Relaxed structures: I41md NbP(101) on P63/mmc AlTi4N3(0001)

3 cells of NbP(101) on 8 of AlTi4N3(0001), with [13-1] along [5-4-10]; the film is strained by +3.1% and +0.3% in the plane and −1.3% along its normal. The learned potential PET-MAD placed the film on the substrate, for up to three pairs of terminations. DFT then relaxed up to 6 Å on each side of the interface, with the rest of the substrate held and the rest of the film rigid, and the same atoms of each slab alone.

The interface (8 Al, 24 N, 24 Nb, 24 P and 32 Ti atoms), relaxed in r2SCAN+rVV10:
112
Lattice="-1.4892 7.7383 0 -7.4462 -2.5794 0 0 0 38.4" pbc="T T F"
Al -5.961 -1.724 7.697
Al -7.45 0.855 7.697
Al -4.472 0.855 7.697
Al -1.493 0.855 7.697
Al -5.961 3.435 7.697
Al -2.982 3.435 7.697
Al -4.472 6.014 7.697
Al -1.493 6.014 7.697
Ti -5.961 -0.001 9.919
Ti -2.983 -0.001 9.919
Ti -0.004 -0.001 9.919
Ti -7.45 2.578 9.919
Ti -4.472 2.578 9.919
Ti -1.494 2.578 9.919
Ti -5.961 5.157 9.919
Ti -2.983 5.157 9.919
N -7.45 -0.86 11.071
N -4.471 -0.861 11.071
N -5.961 1.719 11.071
N -2.982 1.719 11.071
N -7.45 4.298 11.071
N -4.471 4.298 11.071
N -1.493 4.298 11.071
N -2.982 6.878 11.071
Ti -5.964 -1.721 12.267
Ti -7.453 0.859 12.267
Ti -4.474 0.859 12.267
Ti -1.496 0.859 12.267
Ti -5.964 3.438 12.267
Ti -2.985 3.438 12.267
Ti -4.474 6.018 12.267
Ti -1.496 6.018 12.267
N -5.964 -0.003 13.512
N -2.99 -0.003 13.505
N -0.014 0.005 13.51
N -7.459 2.585 13.513
N -4.481 2.583 13.506
N -1.502 2.587 13.515
N -5.969 5.159 13.511
N -2.99 5.163 13.514
Ti -4.475 -0.87 14.777
Ti -7.455 -0.837 14.773
Ti -5.985 1.716 14.773
Ti -2.988 1.72 14.753
Ti -7.461 4.307 14.761
Ti -4.477 4.299 14.772
Ti -1.506 4.313 14.787
Ti -2.998 6.882 14.759
N -4.488 0.839 15.911
N -1.533 0.893 15.947
N -5.957 -1.728 15.962
N -7.422 0.863 16.02
N -5.955 3.448 15.959
N -2.969 3.445 15.985
N -4.493 6.014 15.993
N -1.534 6.029 16.004
Ti -4.435 2.553 17.047
Ti -3.007 0.02 17.126
Ti -0.07 0.042 17.051
Ti -7.448 2.622 17.08
Ti -1.487 2.622 17.115
Ti -5.928 -0.059 17.168
Ti -5.987 5.141 17.157
Ti -3.087 5.171 17.183
P -4.522 0.966 19.009
P -2.896 6.909 18.985
P -7.382 2.67 19.388
Nb -2.109 1.539 19.556
Nb -5.051 3.434 19.567
Nb -7.916 5.049 19.566
Nb -3.686 -1.197 20.151
Nb -6.669 0.551 20.331
Nb -2.152 4.836 20.303
P -0.34 1.111 21.317
P -3.338 2.86 21.32
P -6.283 4.606 21.384
P -4.924 0.068 22.097
P -3.445 6.098 22.086
P -7.91 1.788 22.178
Nb -2.523 0.805 22.632
Nb -5.5 2.518 22.663
Nb -8.484 4.24 22.66
Nb -7.099 -0.259 23.449
Nb -2.646 4.055 23.45
Nb -5.602 5.785 23.455
P -0.809 0.332 24.497
P -3.788 2.052 24.497
P -6.766 3.771 24.497
P -5.394 -0.727 25.301
P -0.927 3.572 25.301
P -3.905 5.292 25.301
Nb -2.992 -0.007 25.797
Nb -5.971 1.712 25.797
Nb -1.503 6.012 25.797
Nb -7.562 -1.045 26.615
Nb -3.094 3.254 26.615
Nb -6.073 4.973 26.615
P -4.265 1.228 27.609
P -7.244 2.947 27.609
P -2.776 7.246 27.609
P -5.859 -1.534 28.513
P -1.391 2.765 28.513
P -4.37 4.485 28.513
Nb -3.432 -0.766 28.993
Nb -6.411 0.953 28.993
Nb -1.943 5.252 28.993
Nb -0.628 0.646 29.612
Nb -3.606 2.366 29.612
Nb -6.585 4.085 29.612
P -4.652 0.567 30.805
P -7.63 2.287 30.805
P -3.163 6.586 30.805

The strained slab of I41md NbP(101) alone (24 Nb and 24 P atoms), relaxed in r2SCAN+rVV10:
48
Lattice="-1.4892 7.7383 0 -7.4462 -2.5794 0 0 0 25.6" pbc="T T F"
P -4.461 0.911 6.892
P -7.44 2.631 6.892
P -2.972 6.93 6.892
Nb -2.116 1.535 7.445
Nb -5.094 3.254 7.445
Nb -8.073 4.974 7.445
Nb -3.625 -1.08 8.184
Nb -6.604 0.64 8.184
Nb -2.136 4.939 8.184
P -0.325 1.197 9.155
P -3.304 2.916 9.155
P -6.282 4.636 9.155
P -4.916 0.124 10.013
P -7.894 1.844 10.013
P -3.427 6.143 10.013
Nb -2.508 0.854 10.48
Nb -5.487 2.574 10.48
Nb -8.465 4.293 10.48
Nb -7.102 -0.222 11.294
Nb -2.634 4.077 11.294
Nb -5.612 5.797 11.294
P -0.807 0.36 12.344
P -3.785 2.08 12.344
P -6.764 3.8 12.344
P -5.392 -0.699 13.148
P -0.925 3.6 13.148
P -3.903 5.32 13.148
Nb -2.99 0.021 13.644
Nb -5.969 1.741 13.644
Nb -1.501 6.04 13.644
Nb -7.56 -1.017 14.462
Nb -3.092 3.282 14.462
Nb -6.071 5.002 14.462
P -4.263 1.256 15.455
P -7.242 2.976 15.455
P -2.774 7.275 15.455
P -5.857 -1.506 16.36
P -1.389 2.793 16.36
P -4.367 4.513 16.36
Nb -3.43 -0.738 16.839
Nb -6.409 0.981 16.839
Nb -1.941 5.28 16.839
Nb -0.625 0.674 17.459
Nb -3.604 2.394 17.459
Nb -6.582 4.114 17.459
P -4.65 0.596 18.651
P -7.628 2.315 18.651
P -3.161 6.614 18.651

The interface (8 Al, 24 N, 24 Nb, 24 P and 32 Ti atoms), relaxed in r2SCAN+rVV10:
112
Lattice="-1.4892 7.7383 0 -7.4462 -2.5794 0 0 0 35.84" pbc="T T F"
Al -5.961 -1.724 6.733
Al -7.45 0.855 6.733
Al -4.472 0.855 6.733
Al -1.493 0.855 6.733
Al -5.961 3.435 6.733
Al -2.982 3.435 6.733
Al -4.472 6.014 6.733
Al -1.493 6.014 6.733
Ti -5.961 -0.001 8.954
Ti -2.983 -0.001 8.954
Ti -0.004 -0.001 8.954
Ti -7.45 2.578 8.954
Ti -4.472 2.578 8.954
Ti -1.494 2.578 8.954
Ti -5.961 5.157 8.954
Ti -2.983 5.157 8.954
N -7.45 -0.86 10.107
N -4.471 -0.861 10.107
N -5.961 1.719 10.107
N -2.982 1.719 10.107
N -7.45 4.298 10.107
N -4.471 4.298 10.107
N -1.493 4.298 10.107
N -2.982 6.878 10.107
Ti -5.964 -1.721 11.303
Ti -7.453 0.859 11.303
Ti -4.474 0.859 11.303
Ti -1.496 0.859 11.303
Ti -5.964 3.438 11.303
Ti -2.985 3.438 11.303
Ti -4.474 6.018 11.303
Ti -1.496 6.018 11.303
N -2.994 0.002 12.541
N -7.461 2.583 12.546
N -4.478 2.578 12.544
N -5.968 5.158 12.549
N -2.987 5.152 12.549
N -5.979 0.005 12.55
N -0.01 0.009 12.553
N -1.501 2.58 12.552
Ti -4.508 -0.856 13.789
Ti -7.481 -0.84 13.822
Ti -5.96 1.732 13.791
Ti -2.987 1.724 13.798
Ti -7.457 4.312 13.809
Ti -4.491 4.304 13.805
Ti -1.489 4.292 13.816
Ti -2.99 6.86 13.783
N -7.497 0.843 15.039
N -4.513 0.891 15.003
N -1.516 0.86 15
N -2.964 3.438 14.999
N -5.947 3.458 15.018
N -4.451 5.948 14.989
N -1.52 6.032 14.953
N -5.961 -1.706 15.058
Ti -3.044 -0.059 15.971
Ti -0.019 0.065 16.14
Ti -7.482 2.578 16.078
Ti -6.033 0.06 16.192
Ti -4.445 2.584 16.168
Ti -2.925 5.121 16.201
Ti -5.93 5.186 16.168
Ti -1.58 2.521 16.346
P -5.933 2.01 17.91
P -1.275 6.261 17.917
P -2.696 0.633 18.035
P -7.346 -0.793 18.345
P -3.03 3.59 18.366
P -5.935 5.233 18.602
Nb -4.964 -0.045 19.04
Nb -3.551 6.049 19.04
Nb -8.039 1.634 19.085
Nb -5.084 3.233 19.907
Nb -8.103 4.991 19.913
Nb -2.065 1.637 20.002
P -3.266 -0.446 20.949
P -6.251 1.22 20.914
P -1.826 5.55 20.918
P -6.37 4.494 21.736
P -0.387 1.069 21.778
P -3.399 2.803 21.773
Nb -5.437 -0.792 22.24
Nb -0.978 3.526 22.241
Nb -3.971 5.236 22.24
Nb -2.594 0.724 23.052
Nb -5.572 2.443 23.052
Nb -8.551 4.163 23.052
P -3.751 -1.288 24.092
P -6.729 0.432 24.092
P -2.262 4.731 24.092
P -0.917 0.188 24.905
P -3.896 1.908 24.905
P -6.874 3.627 24.905
Nb -5.951 -1.655 25.363
Nb -1.483 2.644 25.363
Nb -4.462 4.364 25.363
Nb -3.065 -0.095 26.258
Nb -6.044 1.625 26.258
Nb -1.576 5.924 26.258
P -7.228 -0.43 27.137
P -2.76 3.869 27.137
P -5.739 5.588 27.137
P -4.328 1.157 28.248
P -7.307 2.876 28.248
P -2.839 7.175 28.248
Nb -1.883 1.95 28.461
Nb -4.862 3.669 28.461
Nb -7.84 5.389 28.461
Nb -3.643 -1.089 29.159
Nb -6.621 0.63 29.159
Nb -2.154 4.929 29.159

The strained slab of I41md NbP(101) alone (24 Nb and 24 P atoms), relaxed in r2SCAN+rVV10:
48
Lattice="-1.4892 7.7383 0 -7.4462 -2.5794 0 0 0 25.6" pbc="T T F"
P -2.785 0.371 7.136
P -5.764 2.091 7.136
P -1.296 6.39 7.136
P -7.382 -0.713 7.965
P -2.914 3.586 7.965
P -5.893 5.306 7.965
Nb -4.981 0.008 8.358
Nb -7.959 1.727 8.358
Nb -3.491 6.027 8.358
Nb -2.116 1.529 9.147
Nb -5.095 3.248 9.147
Nb -8.073 4.968 9.147
P -3.28 -0.487 10.231
P -6.259 1.233 10.231
P -1.791 5.532 10.231
P -0.427 1.016 11.07
P -3.405 2.736 11.07
P -6.384 4.456 11.07
Nb -5.458 -0.821 11.561
Nb -0.991 3.478 11.561
Nb -3.969 5.197 11.561
Nb -2.598 0.697 12.371
Nb -5.576 2.417 12.371
Nb -8.555 4.136 12.371
P -6.733 0.405 13.412
P -2.266 4.704 13.412
P -5.244 6.424 13.412
P -0.921 0.162 14.224
P -3.9 1.881 14.224
P -6.878 3.601 14.224
Nb -5.955 -1.681 14.682
Nb -1.487 2.618 14.682
Nb -4.466 4.337 14.682
Nb -3.069 -0.122 15.577
Nb -6.048 1.598 15.577
Nb -1.58 5.897 15.577
P -7.232 -0.457 16.456
P -2.764 3.842 16.456
P -5.743 5.562 16.456
P -4.332 1.13 17.567
P -7.311 2.85 17.567
P -2.843 7.149 17.567
Nb -1.887 1.923 17.78
Nb -4.866 3.643 17.78
Nb -7.844 5.362 17.78
Nb -3.647 -1.116 18.478
Nb -6.625 0.604 18.478
Nb -2.158 4.903 18.478
